Relaxed point defects in Ba2PrGaS5 (Ima2)

Each is one defect in a periodic cell, named by the atoms that it adds and removes. Nearby atoms may have rearranged, and its site needn't be the most stable one. Unless it was free, the lattice is the bulk crystal's, which may come from another functional.

Ba in place of one S atom (Ba17Ga8Pr8S39, charge +3, atomic moments summing to 0.6 μB), loosely relaxed in r2SCAN:
72
Lattice="0 -8.2951 8.1716 0 8.2951 8.1716 -13.6472 0 0" pbc="T T T"
S -10.162 0.145 0.161
Ba -7.495 1.247 2.592
Ba -10.5 -1.488 2.811
S -1.357 -1.382 2.84
Ba -3.395 1.329 2.756
S -5.378 -1.227 2.902
S -12.252 1.323 3.041
S -9.452 3.271 3.745
S -3.327 -4.003 4.034
Ga -0.048 -0.051 4.116
S -8.426 -0.69 4.99
Ga -6.152 -0.619 5.021
S -5.665 1.623 5.018
S -1.595 0.962 5.343
Pr -3.263 -1.513 5.399
S -12.24 -1.126 5.445
Pr -10.461 1.326 5.623
S -12.414 3.008 6.602
S -5.645 -2.908 6.652
Ba -3.456 2.792 6.808
S -12.275 -5.493 6.915
Ba -3.485 -5.451 6.868
Ba -10.069 -2.718 6.859
Ba -10.228 5.446 6.884
S -5.347 5.38 6.955
S -1.456 -2.791 7.102
S -1.495 5.561 7.095
S -8.424 2.801 7.219
S -8.338 -5.623 7.503
Ga -0.021 -4.175 8.135
S -3.571 -0.244 8.063
Ga -0.058 4.122 8.069
Ga -6.875 -4.01 8.199
Ba -0.099 0.081 8.178
S -10.44 0.268 8.231
Ga -6.876 4.155 8.168
S -3.522 8.108 8.16
Ba -6.813 0.137 8.307
S -1.472 2.991 9.342
Pr -10.633 -5.563 9.393
S -1.498 -5.244 9.408
S -12.173 -3.127 9.44
S -8.137 -2.612 9.366
S -5.341 3.089 9.402
S -12.145 4.994 9.404
S -8.264 5.383 9.434
S -5.352 -5.014 9.535
Pr -3.405 5.508 9.529
Pr -3.317 -2.708 9.563
Pr -10.176 2.787 9.643
Ba -10.297 -1.264 10.898
Ba -3.374 1.358 10.918
S -1.35 -1.238 11.027
S -5.246 -1.192 11.092
S -8.255 1.329 11.105
S -12.16 1.412 11.244
Ba -6.754 4.094 12.094
Ba -0.205 -4.091 12.201
S -3.323 -3.858 12.246
Ga -6.799 0.021 12.194
Ba -0.051 4.089 12.249
Ba -6.594 -3.687 12.317
Ga -13.611 0.041 12.306
S -10.061 3.95 12.357
S -8.328 -1.124 13.407
S -5.379 1.13 13.491
Pr -3.341 -1.307 13.612
S -12.13 -1.075 13.565
S -1.512 1.053 13.56
Pr -10.204 1.39 13.655
Ba -6.713 -0.316 15.932
Ba -0.129 -0.005 16.336

Ba in place of one S atom (Ba17Ga8Pr8S39, charge +1, atomic moments summing to 0.5 μB), relaxed in r2SCAN:
72
Lattice="0 -8.2951 8.1716 0 8.2951 8.1716 -13.6472 0 0" pbc="T T T"
Ba -3.339 1.344 2.731
Ba -10.275 -1.405 2.883
S -5.295 -1.367 2.921
S -1.387 -1.353 2.868
S -12.134 1.118 3.514
Ga -6.984 0.241 3.725
S -10.067 3.722 3.911
Ba -6.801 -4.024 4.032
S -3.34 -3.989 4.123
Ga -0.066 -0.243 4.317
Ba -6.559 4.249 4.338
Ba -0.118 4.183 4.254
S -5.357 1.075 5.236
Pr -3.484 -1.317 5.314
S -8.331 -0.968 5.311
S -1.565 0.953 5.429
S -12.304 -1.408 5.582
Pr -10.272 1.212 5.706
S -12.377 -5.354 6.741
S -7.943 -5.433 6.755
Ba -10.224 5.38 6.812
Ba -3.344 -5.471 6.896
S -5.252 -2.715 6.944
Ba -3.453 2.752 6.89
Ba -10.109 -2.915 6.964
S -12.242 2.795 6.984
S -8.239 2.833 7.008
S -5.32 5.385 7.022
S -1.452 5.353 7.013
S -1.688 -2.761 7.209
Ga -6.69 -3.996 7.981
Ga -0.074 -4.001 8.024
Ba -6.808 0.048 8.076
Ba -6.56 8.014 8.117
Ba -0.103 8.031 8.068
S -3.51 -0.113 8.248
Ga -13.642 4.074 8.206
Ga -6.823 4.124 8.215
S -3.356 8.042 8.168
S -10.319 -7.894 8.313
Ba -0.05 -0.015 8.263
S -10.231 0.191 8.297
S -7.995 -2.787 9.326
S -5.363 -5.172 9.428
S -12.319 -2.854 9.368
S -12.122 5.194 9.393
S -8.308 5.305 9.379
Pr -11.649 -5.658 9.531
S -0.946 -5.567 9.456
Pr -3.532 -2.605 9.54
S -1.467 3.008 9.474
S -5.346 3.094 9.509
Pr -10.198 2.76 9.601
Pr -3.397 5.455 9.607
Ba -8.459 -5.857 9.814
Ba -10.15 -1.416 10.964
Ba -3.429 1.333 11.022
S -1.445 -1.35 11.14
S -12.167 1.33 11.156
S -8.218 1.34 11.159
S -5.355 -1.346 11.271
S -3.325 -3.989 12.183
S -10.173 3.958 12.234
Ba -13.623 4.133 12.189
Ga -13.616 -0.014 12.254
Ga -6.807 0.046 12.341
S -12.127 -1.129 13.512
Pr -3.352 -1.397 13.606
S -8.306 -1.034 13.619
S -5.232 0.97 13.627
S -1.486 0.97 13.566
Pr -10.188 1.457 13.666

Ba in place of one S atom (Ba17Ga8Pr8S39, charge -1, atomic moments summing to 0.5 μB), loosely relaxed in r2SCAN:
72
Lattice="0 -8.2951 8.1716 0 8.2951 8.1716 -13.6472 0 0" pbc="T T T"
Ba -6.792 -0.063 0.073
Ba -0.033 -0.031 0.145
S -1.835 -1.347 2.744
Ba -3.423 1.34 2.694
Ba -10.348 -1.363 2.942
S -5.465 -1.334 2.94
S -8.21 1.28 2.883
S -12.151 1.389 2.969
S -3.514 -3.984 4
Ga -13.433 -0.525 4.109
Ga -6.869 -0.037 4.146
S -9.971 4.003 4.122
Ba -0.098 4.012 4.086
Ba -6.62 4.286 4.223
Pr -10.131 1.474 5.15
S -1.448 0.919 5.185
Pr -3.406 -1.374 5.258
S -5.364 1.143 5.304
S -8.343 -1.017 5.531
S -11.747 -0.623 6.037
Ba -3.363 2.866 6.735
Ba -3.382 -5.43 6.807
Ba -10.261 -3.157 6.786
S -1.311 -2.814 6.834
S -5.34 -2.799 6.934
S -1.363 5.52 6.881
S -5.089 5.647 6.902
Ba -10.141 5.371 6.957
S -8.202 -5.518 7.118
S -12.208 2.785 7.062
S -12.181 -5.633 7.276
S -8.856 2.21 7.492
Ga -7.07 4.134 7.704
Ga -6.832 -4.003 8.146
S -3.409 -0.206 8.101
Ba -0.37 0.116 8.085
Ga -13.643 4.174 8.072
S -10.172 -8.17 8.242
Ga -13.584 -4.069 8.155
Ba -6.462 0.07 8.155
Ba -10.204 -0.171 8.488
S -5.455 3.086 9.205
S -8.288 -2.691 9.273
S -1.537 3.116 9.319
Pr -3.519 5.519 9.326
S -1.489 -5.067 9.418
S -12.065 -2.972 9.425
S -12.278 5.351 9.412
S -5.368 -5.049 9.472
Pr -3.404 -2.764 9.522
Pr -10.263 -5.596 9.606
S -8.381 5.188 9.564
Pr -10.372 3.121 9.768
S -12.158 0.983 10.655
Ba -3.466 1.406 10.869
S -5.36 -1.266 11.09
S -1.412 -1.339 11.079
S -8.432 1.164 11.081
Ba -10.211 -1.571 11.425
Ba -0.269 4.282 12.049
Ba -6.72 4.074 12.07
S -3.359 -3.931 12.182
Ga -13.582 0.017 12.162
Ga -6.844 0.026 12.252
S -10.555 3.858 12.407
S -1.363 1.269 13.344
S -5.371 1.203 13.43
Pr -3.34 -1.245 13.566
S -8.198 -1.041 13.697
S -12.158 -0.931 13.665
Pr -10.187 1.302 13.805
S -3.361 -0.031 16.237

Ba in place of one Pr atom (Ba17Ga8Pr7S40, charge -1), relaxed in r2SCAN:
72
Lattice="0 -8.2951 8.1716 0 8.2951 8.1716 -13.6472 0 0" pbc="T T T"
Ba -10.233 -1.282 2.77
S -12.323 1.304 2.778
S -8.147 1.298 2.776
Ba -3.415 1.318 2.767
S -5.339 -1.335 2.924
S -1.48 -1.335 2.915
Ga -6.812 -0.02 4.048
Ga -0.011 -0.019 4.045
Ba -6.821 -4.117 4.083
Ba -0.001 -4.115 4.082
S -3.408 -3.952 4.105
S -12.27 -1.255 5.272
S -8.2 -1.256 5.276
Pr -3.409 -1.378 5.428
S -5.351 1.056 5.357
S -1.475 1.051 5.355
Ba -10.236 1.309 5.385
Ba -10.236 5.433 6.844
Ba -3.41 -5.452 6.857
Ba -10.238 -2.816 6.853
Ba -3.409 2.833 6.859
S -12.237 -5.477 7.001
S -8.233 -5.481 7.003
S -5.362 -2.786 7.046
S -5.385 5.493 7.006
S -1.441 5.492 7.01
S -1.463 -2.786 7.054
S -12.265 2.838 7.074
S -8.207 2.83 7.081
S -10.236 -8.093 8.131
Ga -6.813 -4.138 8.156
Ga -0.01 -4.138 8.159
S -3.415 -0.168 8.165
Ba -13.627 -0.01 8.168
Ba -6.846 -0.013 8.167
Ga -6.809 4.172 8.195
Ga -0.014 4.173 8.196
S -3.416 8.115 8.16
S -10.238 0.132 8.27
S -5.302 -5.159 9.447
S -1.52 -5.164 9.447
S -12.161 -3.083 9.428
S -8.309 -3.08 9.423
Pr -10.231 -5.509 9.52
Pr -3.414 -2.749 9.525
Pr -10.232 2.749 9.527
S -5.301 3.13 9.467
S -1.52 3.127 9.466
S -12.163 5.25 9.457
S -8.307 5.251 9.456
Pr -3.413 5.531 9.519
Ba -10.233 -1.308 10.968
Ba -3.413 1.313 10.956
S -5.408 -1.345 11.101
S -1.412 -1.346 11.097
S -12.24 1.367 11.122
S -8.233 1.364 11.124
Ba -13.637 -4.15 12.243
S -10.233 -4.249 12.15
Ba -6.836 -4.15 12.243
S -10.235 3.938 12.235
S -3.411 -3.95 12.257
Ga -6.822 0.005 12.257
Ga -0.002 0.004 12.255
S -12.155 -1.046 13.537
S -8.316 -1.047 13.539
S -5.319 1.045 13.535
S -1.507 1.04 13.536
Pr -3.41 -1.371 13.619
Pr -10.238 1.385 13.604
Ba -6.826 -0.011 16.326
Ba 0 -0.009 16.328

Pr in place of one S atom (Ba16Ga8Pr9S39, charge +1), loosely relaxed in r2SCAN:
72
Lattice="0 -8.2951 8.1716 0 8.2951 8.1716 -13.6472 0 0" pbc="T T T"
Ba -0.112 -0.042 0.063
Ba -3.583 1.321 2.73
S -1.409 -1.382 2.9
Ba -10.255 -1.31 2.855
S -5.264 -1.474 2.986
S -12.275 1.26 3.159
Ga -6.953 0.169 3.627
S -9.471 3.185 3.773
Ba -0.022 -4.158 4.131
Ba -6.786 -4.058 4.072
S -3.352 -4.049 4.128
Ga -0.099 -0.088 4.183
Ba -0.275 4.097 4.159
Ba -6.572 4.366 4.31
S -8.364 -0.899 5.289
S -5.439 1.083 5.252
S -1.602 1.055 5.319
Pr -3.466 -1.35 5.365
S -12.266 -1.145 5.485
Pr -10.351 1.206 5.655
S -7.779 -5.649 6.793
Ba -10.208 -2.811 6.846
Ba -3.513 -5.475 6.884
S -12.295 -5.352 6.927
S -5.433 -2.668 6.905
Ba -3.457 2.73 6.905
S -12.234 2.921 6.855
Ba -10.218 5.472 6.949
S -1.551 -2.786 7.039
S -8.351 2.851 7.147
S -5.28 5.306 7.058
S -1.395 5.424 7.074
Ga -6.815 -3.967 8.025
Ba -6.79 0.083 8.047
Ba -6.576 7.806 8.086
Ga -0.109 -4.065 8.179
S -3.403 -0.163 8.168
Ba -0.075 0.027 8.229
Ga -13.608 4.102 8.216
S -3.385 8.035 8.209
S -10.251 0.209 8.301
Ga -6.834 4.086 8.257
S -10.075 -7.862 8.372
S -8.503 -3.276 9.342
S -1.513 -5.257 9.444
S -5.35 -4.916 9.513
S -12.399 -2.813 9.486
Pr -3.41 -2.682 9.52
S -5.356 3.013 9.517
S -1.425 2.984 9.466
S -12.109 5.173 9.483
S -8.263 5.304 9.474
Pr -11.059 -5.337 9.555
Pr -10.168 2.788 9.638
Pr -3.379 5.413 9.625
Pr -8.025 -6.202 9.678
S -5.555 -1.31 10.836
Ba -10.178 -1.286 10.95
Ba -3.407 1.271 10.991
S -1.457 -1.308 11.213
S -12.155 1.365 11.224
S -8.262 1.364 11.254
Ga -6.792 -0.048 12.238
S -3.4 -3.91 12.271
Ga -13.602 0.013 12.331
S -10.164 3.986 12.307
S -8.273 -1.18 13.526
S -12.084 -1.09 13.566
S -5.193 0.768 13.553
S -1.461 1.035 13.638
Pr -3.254 -1.402 13.699
Pr -10.147 1.462 13.691

Pr in place of one S atom (Ba16Ga8Pr9S39, charge +3), relaxed in r2SCAN:
72
Lattice="0 -8.2951 8.1716 0 8.2951 8.1716 -13.6472 0 0" pbc="T T T"
Ba -3.342 1.332 2.723
Ba -10.305 -1.417 2.883
S -5.326 -1.36 2.92
S -1.417 -1.375 2.894
S -12.219 1.121 3.484
Ga -6.93 0.319 3.663
S -9.825 3.431 3.652
Ba -6.795 -4.041 4.017
S -3.4 -3.984 4.14
Ga -0.109 -0.258 4.336
Ba -0.252 4.142 4.28
Ba -6.534 4.245 4.368
S -8.324 -0.869 5.212
S -5.362 1.086 5.234
Pr -3.503 -1.314 5.307
S -1.588 0.973 5.42
S -12.291 -1.361 5.596
Pr -10.319 1.175 5.719
S -8.003 -5.453 6.846
S -12.296 -5.354 6.801
Ba -10.22 5.365 6.829
Ba -3.359 -5.476 6.902
Ba -10.073 -2.864 6.896
S -12.239 2.833 6.939
Ba -3.462 2.751 6.904
S -5.254 -2.664 7.046
S -8.275 2.841 6.977
S -5.313 5.371 7.033
S -1.47 5.353 7.003
S -1.666 -2.755 7.18
Ga -6.684 -4.002 7.966
Ga -0.067 -3.985 8.003
Ba -6.793 0.089 8.094
Ba -6.544 7.974 8.101
Ba -0.172 8.018 8.086
S -3.47 -0.106 8.243
Ga -6.847 4.114 8.2
Ga -0.002 4.09 8.198
S -3.354 8.03 8.162
Ba -0.076 0.017 8.276
S -10.188 0.163 8.3
S -10.059 -7.688 8.534
S -0.949 -5.553 9.432
S -5.455 -5.301 9.413
S -8.105 -3.019 9.389
S -12.28 -2.87 9.373
S -12.132 5.229 9.371
S -8.323 5.299 9.377
Pr -3.491 -2.566 9.546
S -1.46 3.023 9.481
S -5.384 3.06 9.493
Pr -11.676 -5.601 9.584
Pr -10.193 2.769 9.59
Pr -3.418 5.446 9.609
Pr -8.267 -5.902 9.778
Ba -10.149 -1.375 10.959
Ba -3.43 1.347 11.023
S -12.155 1.332 11.15
S -1.412 -1.352 11.162
S -5.398 -1.342 11.208
S -8.246 1.349 11.189
S -3.363 -3.981 12.161
S -10.174 3.958 12.235
Ba -13.644 4.12 12.204
Ga -13.598 -0.001 12.283
Ga -6.815 0.033 12.338
Pr -3.358 -1.382 13.599
S -8.325 -1.055 13.607
S -12.07 -1.049 13.569
S -5.253 0.97 13.621
S -1.472 1.004 13.569
Pr -10.178 1.464 13.602

Pr in place of one S atom (Ba16Ga8Pr9S39, charge +5), loosely relaxed in r2SCAN:
72
Lattice="0 -8.2951 8.1716 0 8.2951 8.1716 -13.6472 0 0" pbc="T T T"
S -8.952 0.546 1.279
Ba -3.447 1.288 2.744
Ba -10.509 -1.479 2.814
S -5.608 -1.313 2.861
S -1.436 -1.313 2.887
S -12.184 1.381 2.913
Pr -7.384 1.245 3.276
S -9.271 3.187 3.89
Ga -0.029 0.085 4.002
S -3.384 -3.882 4.067
Ba -0.29 4.072 4.08
Ga -6.283 -1.183 5.039
S -8.485 -0.753 5.069
S -1.527 1.117 5.295
S -12.326 -1.069 5.386
S -5.347 0.844 5.401
Pr -3.068 -1.394 5.498
Pr -10.551 1.266 5.642
S -5.682 -2.755 6.647
S -12.364 2.95 6.743
Ba -10.148 5.299 6.695
Ba -3.467 -5.41 6.848
Ba -10.295 -2.755 6.791
S -8.404 -5.446 6.876
Ba -3.478 2.805 6.854
S -1.528 5.516 6.939
S -5.393 5.399 6.994
S -12.173 -5.648 7.113
S -1.366 -2.871 7.118
S -8.342 2.669 7.122
Ga -0.088 4.208 8.047
Ga -7.047 -4.144 8.087
Ga -13.616 -4.28 8.235
S -3.38 -0.264 8.16
Ba -0.089 0.071 8.235
S -10.424 0.192 8.198
Ga -6.909 4.103 8.156
S -3.483 8.098 8.169
Ba -0.25 8.264 8.181
Ba -6.861 0.12 8.338
S -12.17 5.271 9.182
S -8.378 -2.893 9.333
Pr -10.288 -5.355 9.428
S -1.57 -5.249 9.443
S -5.372 3.049 9.409
S -1.498 3.119 9.36
S -8.439 5.184 9.369
S -5.636 -5.26 9.463
Pr -10.288 2.822 9.467
Pr -3.476 5.494 9.548
S -12.216 -3.13 9.554
Pr -3.218 -2.688 9.619
Ba -10.348 -1.229 10.885
Ba -3.339 1.391 10.927
S -5.34 -1.108 10.971
S -8.357 1.334 11.014
S -12.288 1.372 11.09
S -1.388 -1.318 11.213
Ba -6.887 3.939 12.043
S -3.514 -3.923 12.214
Ga -6.847 0.108 12.181
S -10.346 3.994 12.169
Ba -0.09 4.131 12.177
Ba -6.598 -3.503 12.296
Ga -13.61 0.047 12.38
S -8.369 -0.988 13.444
S -5.345 1.201 13.398
Pr -10.299 1.528 13.385
Pr -3.366 -1.309 13.614
S -1.519 1.104 13.573
S -12.046 -0.931 13.66
Ba -6.579 -0.121 15.959

Pr in place of one S atom (Ba16Ga8Pr9S39, charge -1, atomic moments summing to 1.1 μB), loosely relaxed in r2SCAN:
72
Lattice="0 -8.2951 8.1716 0 8.2951 8.1716 -13.6472 0 0" pbc="T T T"
Ba -6.797 -0.061 0.078
Ba -0.06 -0.042 0.141
S -10.214 0.074 0.078
S -1.806 -1.334 2.72
Ba -3.453 1.342 2.694
Ba -10.338 -1.38 2.931
S -8.253 1.194 2.872
S -5.468 -1.337 2.956
S -12.191 1.319 2.996
S -3.496 -3.979 3.984
S -9.9 3.948 4.093
Ba -0.109 3.991 4.088
Ga -13.439 -0.595 4.182
Ga -6.893 -0.056 4.171
Ba -6.604 4.277 4.252
S -1.473 0.893 5.188
Pr -10.152 1.438 5.212
Pr -3.41 -1.375 5.266
S -5.389 1.157 5.298
S -8.385 -1.017 5.564
S -11.763 -0.597 6.233
Ba -3.361 2.85 6.739
Ba -3.389 -5.434 6.786
Ba -10.305 -3.165 6.801
S -5.358 -2.826 6.875
S -1.321 -2.829 6.852
S -12.265 2.856 6.936
Ba -10.147 5.346 6.939
S -1.406 5.549 6.935
S -5.105 5.648 6.904
S -8.258 -5.516 7.231
S -12.215 -5.663 7.265
S -8.85 2.147 7.553
Ga -7.061 4.115 7.702
Ga -6.873 -3.939 8.145
S -3.423 -0.227 8.106
Ba -0.384 0.136 8.104
Ga -0.003 4.187 8.067
Ga -13.596 -4.089 8.172
Ba -6.463 0.086 8.172
Pr -10.137 -0.131 8.429
S -8.3 -2.484 9.166
S -5.432 3.106 9.208
S -1.521 3.097 9.318
Pr -3.517 5.53 9.326
S -1.514 -5.093 9.415
S -12.267 5.31 9.429
S -5.417 -4.992 9.49
S -12.042 -3.062 9.459
Pr -3.411 -2.77 9.515
Pr -10.326 -5.663 9.631
S -8.381 5.158 9.554
Pr -10.363 3.064 9.777
S -12.072 0.873 10.531
Ba -3.471 1.4 10.864
S -8.427 1.085 10.955
S -1.414 -1.37 11.073
S -5.342 -1.281 11.132
Ba -10.192 -1.602 11.404
Ga -13.562 -0.002 12.097
Ba -6.703 4.068 12.056
Ba -0.286 4.277 12.056
S -3.347 -3.941 12.196
Ga -6.864 0.031 12.227
S -10.523 3.787 12.422
S -1.344 1.273 13.285
S -5.418 1.246 13.41
Pr -3.35 -1.249 13.555
S -12.17 -0.931 13.639
S -8.21 -1.014 13.706
Pr -10.198 1.265 13.847
S -3.4 -0.013 16.224

Pr in place of one S atom (Ba16Ga8Pr9S39, charge -3), loosely relaxed in r2SCAN:
72
Lattice="0 -8.2951 8.1716 0 8.2951 8.1716 -13.6472 0 0" pbc="T T T"
S -8.323 0.835 2.688
Ba -3.361 1.276 2.737
Ba -10.363 -1.407 2.831
S -5.304 -1.394 2.934
S -1.382 -1.262 2.95
S -12.159 1.474 3.089
Ba -6.64 3.039 3.611
S -3.314 -3.891 4.035
Ga -6.835 -0.231 4.098
Ga -13.64 0.1 4.132
Ba -0.156 4.161 4.126
S -10.406 -4.242 4.206
S -9.538 3.977 4.268
Pr -3.359 -1.36 5.434
S -12.224 -1.032 5.43
S -5.334 0.849 5.423
S -1.548 1.161 5.361
S -8.353 -1.13 5.459
Pr -10.263 1.299 5.64
Ba -3.3 -5.381 6.784
S -12.248 2.927 6.837
Ba -3.639 2.963 6.779
S -1.384 5.55 6.865
Ba -10.322 -2.823 7.005
S -5.39 -2.748 6.99
Ba -10.135 5.539 6.951
S -12.282 -5.476 7.142
S -8.371 -5.418 7.088
S -1.339 -2.729 7.078
S -4.989 5.892 7.05
S -8.472 2.361 7.418
Ga -7.115 4.364 7.645
Ga -0.031 4.191 8.048
S -10.313 -8.099 8.144
Ga -6.815 -4.122 8.082
S -3.447 -0.122 8.146
Ba -6.641 -8.237 8.152
Ba -0.13 0.172 8.18
Ga -13.62 -4.079 8.323
S -10.543 0.058 8.273
Ba -6.769 -0.04 8.398
S -5.249 -5.353 9.139
S -5.462 3.369 9.231
S -1.545 3.122 9.292
S -12.245 5.217 9.401
Pr -3.398 5.599 9.378
S -1.534 -5.095 9.533
Pr -3.514 -2.702 9.541
Pr -10.151 -5.62 9.565
S -8.126 -3.087 9.576
Pr -10.222 2.779 9.617
S -8.442 5.086 9.576
S -12.033 -3.294 9.709
Ba -3.602 1.515 10.863
S -1.333 -1.366 10.987
Ba -10.172 -1.296 10.996
S -12.295 1.411 11.1
S -5.148 -1.141 11.151
S -8.421 1.368 11.254
S -3.621 -3.946 12.194
Ga -13.635 -0.033 12.193
Ba -6.836 4.094 12.157
Ba -0.037 4.17 12.229
Ga -7.467 0.081 13.014
Pr -6.909 -2.581 13.055
S -1.458 1.139 13.401
S -12.114 -1.051 13.493
Pr -3.373 -1.145 13.485
S -5.464 1.353 13.511
Pr -10.368 1.492 13.595
Ba -13.597 -0.006 16.298
S -3.176 -0.001 16.333

Pr in place of one S atom (Ba16Ga8Pr9S39, charge +2, atomic moments summing to 0.5 μB), loosely relaxed in r2SCAN:
72
Lattice="0 -8.2951 8.1716 0 8.2951 8.1716 -13.6472 0 0" pbc="T T T"
Ba -3.358 1.337 2.723
Ba -10.277 -1.405 2.888
S -1.409 -1.362 2.886
S -5.335 -1.348 2.914
S -12.184 1.135 3.499
Ga -7.01 0.303 3.673
S -9.846 3.503 3.73
Ba -6.802 -4.024 4.031
S -3.388 -3.977 4.132
Ba -0.219 4.135 4.247
Ga -0.085 -0.246 4.326
Ba -6.552 4.24 4.344
S -5.389 1.092 5.218
Pr -3.501 -1.302 5.298
S -8.323 -0.937 5.276
S -1.577 0.977 5.414
S -12.284 -1.374 5.586
Pr -10.285 1.173 5.709
S -12.345 -5.369 6.777
S -7.965 -5.445 6.822
Ba -10.214 5.362 6.823
Ba -3.358 -5.471 6.903
Ba -3.466 2.747 6.895
S -12.229 2.823 6.949
Ba -10.101 -2.914 6.958
S -5.233 -2.685 7.012
S -8.262 2.824 7.01
S -5.319 5.375 7.033
S -1.456 5.356 6.996
S -1.663 -2.743 7.163
Ga -6.679 -3.984 7.98
Ga -0.085 -3.995 8.013
Ba -6.801 0.053 8.095
Ba -6.567 7.992 8.114
Ba -0.159 8.043 8.09
S -3.479 -0.111 8.24
Ga -13.639 4.088 8.194
Ga -6.836 4.111 8.211
S -3.356 8.031 8.163
Ba -0.061 0.005 8.266
S -10.208 0.171 8.306
S -10.089 -7.773 8.465
S -1.033 -5.525 9.417
S -5.451 -5.258 9.431
S -12.312 -2.874 9.38
S -8.044 -2.908 9.375
S -12.125 5.225 9.378
S -8.32 5.289 9.383
Pr -3.483 -2.595 9.538
S -1.46 3.026 9.474
S -5.365 3.072 9.507
Pr -11.624 -5.63 9.552
Pr -10.193 2.763 9.598
Pr -3.42 5.455 9.608
Pr -8.344 -5.84 9.751
Ba -10.158 -1.399 10.961
Ba -3.42 1.341 11.021
S -1.419 -1.352 11.154
S -5.362 -1.342 11.225
S -12.163 1.328 11.151
S -8.237 1.345 11.191
S -3.355 -3.984 12.174
S -10.177 3.954 12.242
Ba -13.63 4.133 12.2
Ga -13.602 -0.007 12.279
Ga -6.803 0.03 12.332
Pr -3.356 -1.388 13.601
S -12.082 -1.067 13.563
S -8.309 -1.063 13.599
S -5.243 0.963 13.622
S -1.481 0.991 13.568
Pr -10.176 1.461 13.637

Pr in place of one S atom (Ba16Ga8Pr9S39, charge +4, atomic moments summing to 0.6 μB), relaxed in r2SCAN:
72
Lattice="0 -8.2951 8.1716 0 8.2951 8.1716 -13.6472 0 0" pbc="T T T"
S -9.122 0.494 1.106
S -5.659 -1.195 2.605
Ba -3.438 1.274 2.748
Ba -10.538 -1.488 2.832
S -1.45 -1.336 2.918
S -12.218 1.374 2.918
Pr -7.453 1.124 3.153
S -9.291 3.119 3.886
Ga -0.039 0.07 4.026
S -3.521 -3.832 4.084
Ba -0.293 4.085 4.062
Ga -6.152 -1.163 4.885
S -8.421 -0.838 5.083
S -5.392 0.96 5.288
S -1.525 1.118 5.315
S -12.315 -1.078 5.405
Pr -3.133 -1.381 5.536
Pr -10.532 1.243 5.655
Ba -10.154 5.326 6.716
S -8.337 -5.368 6.835
Ba -10.267 -2.767 6.816
Ba -3.489 2.83 6.825
S -12.344 2.94 6.765
Ba -3.48 -5.423 6.87
S -1.506 5.511 6.881
S -5.405 5.411 6.98
S -12.179 -5.629 7.113
S -1.344 -2.861 7.071
S -8.353 2.681 7.138
S -5.366 -2.859 7.309
Ga -0.089 4.217 8.038
S -3.352 -0.159 8.148
S -3.427 8.108 8.11
Ga -13.62 -4.25 8.238
Ga -6.961 -4.203 8.213
Ba -0.074 0.076 8.226
S -10.375 0.174 8.209
Ga -6.916 4.116 8.165
Ba -0.218 8.267 8.177
Ba -6.83 0.071 8.278
S -12.182 5.295 9.175
Pr -10.308 -5.345 9.431
S -1.586 -5.216 9.432
S -8.399 -2.969 9.397
S -5.371 3.074 9.408
S -1.512 3.162 9.369
S -8.456 5.165 9.398
Pr -3.291 -2.635 9.535
Pr -10.285 2.82 9.477
Pr -3.505 5.541 9.527
S -5.804 -5.579 9.605
S -12.219 -3.114 9.566
Ba -10.335 -1.218 10.9
Ba -3.354 1.408 10.922
S -5.353 -1.132 10.989
S -8.34 1.366 11.026
S -12.273 1.385 11.084
S -1.385 -1.287 11.183
Ba -6.867 4 12.092
S -3.496 -3.899 12.161
Ga -6.848 0.105 12.172
S -10.372 3.99 12.189
Ba -0.106 4.137 12.207
Ba -6.598 -3.603 12.288
Ga -13.609 0.06 12.355
S -8.364 -0.998 13.434
S -5.339 1.199 13.383
Pr -10.272 1.537 13.424
S -1.5 1.147 13.548
Pr -3.365 -1.301 13.561
S -12.042 -0.909 13.657
Ba -6.581 -0.09 15.938

Pr in place of one S atom (Ba16Ga8Pr9S39, charge -2, atomic moments summing to 0.5 μB), loosely relaxed in r2SCAN:
72
Lattice="0 -8.2951 8.1716 0 8.2951 8.1716 -13.6472 0 0" pbc="T T T"
Ba -6.844 -0.113 0.112
Ba -0.038 -0.053 0.142
S -10.231 0.059 0.098
S -1.809 -1.339 2.716
Ba -3.457 1.337 2.694
S -8.255 1.161 2.869
Ba -10.348 -1.434 2.977
S -5.456 -1.337 2.984
S -12.235 1.312 2.981
S -3.487 -3.983 3.986
S -9.901 3.957 4.078
Ba -0.112 4.01 4.069
Ga -13.434 -0.594 4.184
Ga -6.9 -0.058 4.193
Ba -6.611 4.286 4.262
S -1.49 0.881 5.185
Pr -10.166 1.428 5.181
Pr -3.413 -1.378 5.265
S -5.386 1.171 5.296
S -8.383 -1.002 5.604
S -11.752 -0.651 6.219
Ba -3.353 2.853 6.736
Ba -3.4 -5.437 6.794
Ba -10.277 -3.19 6.86
S -5.359 -2.829 6.881
S -1.335 -2.832 6.856
S -12.325 2.848 6.861
Ba -10.153 5.311 6.922
S -5.101 5.645 6.898
S -1.417 5.556 6.938
S -12.23 -5.659 7.274
S -8.245 -5.545 7.277
S -8.905 2.188 7.506
Ga -7.071 4.117 7.711
S -3.429 -0.219 8.102
Ba -0.38 0.133 8.082
Ga -0.004 4.181 8.051
Ga -13.602 -4.084 8.182
Ga -6.88 -3.94 8.163
Ba -6.468 0.109 8.161
Pr -10.128 -0.099 8.398
S -8.272 -2.459 9.186
S -5.423 3.108 9.208
S -1.521 3.1 9.318
Pr -3.513 5.53 9.318
S -1.529 -5.092 9.415
S -12.255 5.281 9.413
S -5.417 -4.982 9.512
S -12.07 -3.053 9.484
Pr -3.41 -2.77 9.511
S -8.334 5.219 9.542
Pr -10.334 -5.673 9.662
Pr -10.319 3.055 9.816
S -12.033 0.874 10.475
S -8.376 1.056 10.868
Ba -3.465 1.398 10.863
S -5.329 -1.282 11.141
S -1.442 -1.348 11.062
Ba -10.188 -1.577 11.399
Ba -6.701 4.071 12.05
Ga -13.549 0.021 12.07
Ba -0.274 4.283 12.057
S -3.343 -3.944 12.199
Ga -6.865 0.035 12.22
S -10.446 3.813 12.448
S -1.358 1.271 13.289
S -5.418 1.26 13.398
Pr -3.35 -1.24 13.551
S -12.169 -0.917 13.641
S -8.212 -1 13.707
Pr -10.205 1.272 13.882
S -3.411 -0.013 16.226
